Relaxed structures: F-43m GaSb(110) on F-43m ZrCoBi(110)

3 cells of GaSb(110) on 3 of ZrCoBi(110), with [1-1-2] along [1-1-2]; the film is strained by +0.9% and +0.9% in the plane and −0.4% along its normal. The learned potential PET-MAD placed the film on the substrate, for up to three pairs of terminations. DFT then relaxed up to 6 Å on each side of the interface, with the rest of the substrate held and the rest of the film rigid, and the same atoms of each slab alone.

The interface (33 Bi, 33 Co, 33 Ga, 33 Sb and 33 Zr atoms), relaxed in r2SCAN+rVV10:
165
Lattice="4.361 6.1675 0 -8.7221 6.1675 0 0 0 60.48" pbc="T T F"
Bi -0.003 3.041 7.233
Bi -4.364 9.208 7.233
Bi -0.003 9.208 7.233
Zr -4.364 6.137 7.606
Zr -0.003 6.137 7.606
Zr -4.364 12.304 7.606
Co -2.184 4.608 7.67
Co 2.177 4.608 7.67
Co -2.184 10.776 7.67
Co -0.003 1.503 9.607
Zr -2.181 3.105 9.562
Zr 2.18 3.105 9.562
Co -4.364 7.671 9.607
Co -0.003 7.671 9.607
Zr -2.181 9.273 9.562
Bi -6.544 6.199 9.707
Bi -2.183 6.199 9.707
Bi 2.178 6.199 9.707
Bi -0.001 3.071 11.789
Co -2.182 4.622 11.836
Co 2.179 4.622 11.836
Zr -4.361 6.151 11.839
Zr 0 6.151 11.839
Bi -4.362 9.239 11.789
Bi -0.001 9.239 11.789
Co -2.182 10.79 11.836
Zr -4.361 12.318 11.839
Co 0 1.542 13.983
Zr -2.18 3.084 13.983
Zr 2.181 3.084 13.983
Bi -6.542 6.168 13.983
Bi -2.181 6.168 13.983
Bi 2.18 6.168 13.983
Co -4.361 7.709 13.983
Co 0 7.709 13.983
Zr -2.18 9.251 13.983
Zr 0 0 16.164
Bi -4.361 3.084 16.164
Bi 0 3.084 16.164
Co -6.542 4.626 16.164
Co -2.18 4.626 16.164
Co 2.18 4.626 16.164
Zr -4.361 6.168 16.164
Zr 0 6.168 16.164
Bi -4.361 9.251 16.164
Co 0 1.542 18.344
Zr -2.18 3.084 18.344
Zr 2.181 3.084 18.344
Bi -6.542 6.168 18.344
Bi -2.181 6.168 18.344
Bi 2.18 6.168 18.344
Co -4.361 7.709 18.344
Co 0 7.709 18.344
Zr -2.18 9.251 18.344
Zr 0 0 20.525
Bi -4.361 3.084 20.525
Bi 0 3.084 20.525
Co -6.542 4.626 20.525
Co -2.18 4.626 20.525
Co 2.18 4.626 20.525
Zr -4.361 6.168 20.525
Zr 0 6.168 20.525
Bi -4.361 9.251 20.525
Co 0 1.542 22.706
Zr -2.18 3.084 22.706
Zr 2.181 3.084 22.706
Bi -6.542 6.168 22.706
Bi -2.181 6.168 22.706
Bi 2.18 6.168 22.706
Co -4.361 7.709 22.706
Co 0 7.709 22.706
Zr -2.18 9.251 22.706
Bi -4.352 3.083 24.882
Bi -0.034 3.089 24.887
Co -6.543 4.627 24.879
Co -2.186 4.639 24.901
Co 2.183 4.623 24.86
Zr -8.707 6.173 24.868
Zr -4.36 6.155 24.884
Zr -0.008 6.168 24.885
Bi -4.35 9.24 24.883
Zr 2.153 3.088 26.994
Bi 2.222 6.208 27.004
Co 0.009 1.589 27.102
Zr -2.23 3.122 27.143
Bi -6.558 6.171 27.062
Bi -2.177 6.179 27.097
Co -4.365 7.64 27.051
Co 0.013 7.717 27.074
Zr -2.147 9.256 27.059
Co 2.214 4.752 29.139
Bi -4.452 9.231 29.096
Bi 0.065 3.237 29.216
Co -6.578 4.675 29.207
Zr 0.115 6.27 29.197
Zr 0.008 0.017 29.264
Co -2.235 4.673 29.296
Zr -4.418 6.134 29.27
Bi -0.108 9.204 29.42
Ga 2.717 5.301 31.347
Sb -1.875 6.332 31.342
Ga -2.497 3.657 31.486
Ga -3.82 8.177 31.643
Sb -3.088 10.761 31.603
Sb -0.594 1.792 31.757
Sb -4.072 3.169 33.592
Ga -0.495 6.75 33.649
Ga 1.034 2.571 33.715
Sb 1.649 5.16 33.718
Sb -5.398 7.417 33.666
Ga -6.083 4.877 33.783
Sb -0.451 2.121 35.843
Ga -2.621 3.666 35.776
Ga 3.209 5.73 35.811
Sb -1.912 6.25 35.822
Ga -4.016 7.871 35.847
Sb -3.295 10.429 35.813
Ga 1.038 2.678 37.96
Sb -4.06 3.187 37.96
Ga -6.23 4.733 37.96
Sb 1.754 5.242 37.96
Ga -0.415 6.789 37.96
Sb -5.514 7.298 37.96
Sb -0.426 2.159 40.111
Ga -2.596 3.705 40.11
Ga 3.219 5.761 40.11
Sb -1.88 6.27 40.111
Ga -4.049 7.817 40.11
Sb -3.334 10.382 40.111
Ga 1.038 2.678 42.26
Sb -4.06 3.187 42.261
Ga -6.23 4.733 42.26
Sb 1.754 5.242 42.261
Ga -0.415 6.789 42.26
Sb -5.514 7.298 42.261
Sb -0.426 2.159 44.411
Ga -2.596 3.705 44.411
Ga 3.219 5.761 44.411
Sb -1.88 6.27 44.411
Ga -4.049 7.817 44.411
Sb -3.334 10.382 44.411
Ga 1.038 2.678 46.561
Sb -4.06 3.187 46.562
Ga -6.23 4.733 46.561
Sb 1.754 5.242 46.562
Ga -0.415 6.789 46.561
Sb -5.514 7.298 46.562
Sb -0.401 2.164 48.729
Ga -2.581 3.707 48.699
Ga 3.234 5.762 48.699
Sb -1.855 6.276 48.729
Ga -4.034 7.818 48.699
Sb -3.308 10.387 48.729
Sb -4.076 3.175 50.833
Sb 1.739 5.23 50.833
Sb -5.529 7.286 50.833
Ga 1.018 2.664 50.949
Ga -6.251 4.72 50.949
Ga -0.436 6.776 50.949
Ga -2.165 3.843 52.499
Ga 3.65 5.899 52.499
Ga -3.619 7.954 52.499
Sb -0.234 2.213 53.263
Sb -1.687 6.324 53.263
Sb -3.141 10.436 53.263

The strained slab of F-43m GaSb(110) alone (33 Ga and 33 Sb atoms), relaxed in r2SCAN+rVV10:
66
Lattice="4.361 6.1675 0 -8.7221 6.1675 0 0 0 35.84" pbc="T T F"
Sb -0.243 2.229 6.932
Sb -1.696 6.34 6.933
Sb -3.15 10.452 6.932
Ga -2.176 3.858 7.687
Ga 3.639 5.913 7.687
Ga -3.63 7.969 7.687
Ga 1.004 2.669 9.252
Sb -4.089 3.182 9.348
Ga -6.264 4.725 9.252
Sb 1.726 5.238 9.348
Ga -0.449 6.78 9.252
Sb -5.543 7.294 9.348
Sb -0.414 2.174 11.453
Ga -2.592 3.715 11.486
Ga 3.223 5.771 11.486
Sb -1.868 6.286 11.453
Ga -4.046 7.827 11.486
Sb -3.321 10.397 11.453
Ga 1.032 2.687 13.619
Sb -4.066 3.196 13.62
Ga -6.236 4.742 13.619
Sb 1.748 5.252 13.62
Ga -0.421 6.798 13.619
Sb -5.52 7.307 13.62
Sb -0.432 2.168 15.77
Ga -2.602 3.715 15.769
Ga 3.213 5.77 15.769
Sb -1.886 6.279 15.77
Ga -4.055 7.826 15.769
Sb -3.34 10.391 15.77
Ga 1.032 2.687 17.92
Sb -4.066 3.196 17.92
Ga -6.236 4.742 17.92
Sb 1.748 5.252 17.92
Ga -0.421 6.798 17.92
Sb -5.52 7.307 17.92
Sb -0.432 2.168 20.071
Ga -2.602 3.715 20.07
Ga 3.213 5.77 20.07
Sb -1.886 6.279 20.071
Ga -4.055 7.826 20.07
Sb -3.34 10.391 20.071
Ga 1.032 2.687 22.22
Sb -4.066 3.196 22.221
Ga -6.236 4.742 22.22
Sb 1.748 5.252 22.221
Ga -0.421 6.798 22.22
Sb -5.52 7.307 22.221
Sb -0.407 2.173 24.389
Ga -2.587 3.716 24.359
Ga 3.228 5.771 24.359
Sb -1.861 6.285 24.389
Ga -4.04 7.827 24.359
Sb -3.314 10.396 24.389
Sb -4.082 3.184 26.493
Sb 1.733 5.239 26.493
Sb -5.535 7.295 26.493
Ga 1.012 2.673 26.608
Ga -6.257 4.729 26.608
Ga -0.442 6.785 26.608
Ga -2.171 3.852 28.158
Ga 3.644 5.908 28.158
Ga -3.625 7.963 28.158
Sb -0.24 2.222 28.923
Sb -1.693 6.333 28.923
Sb -3.147 10.445 28.923
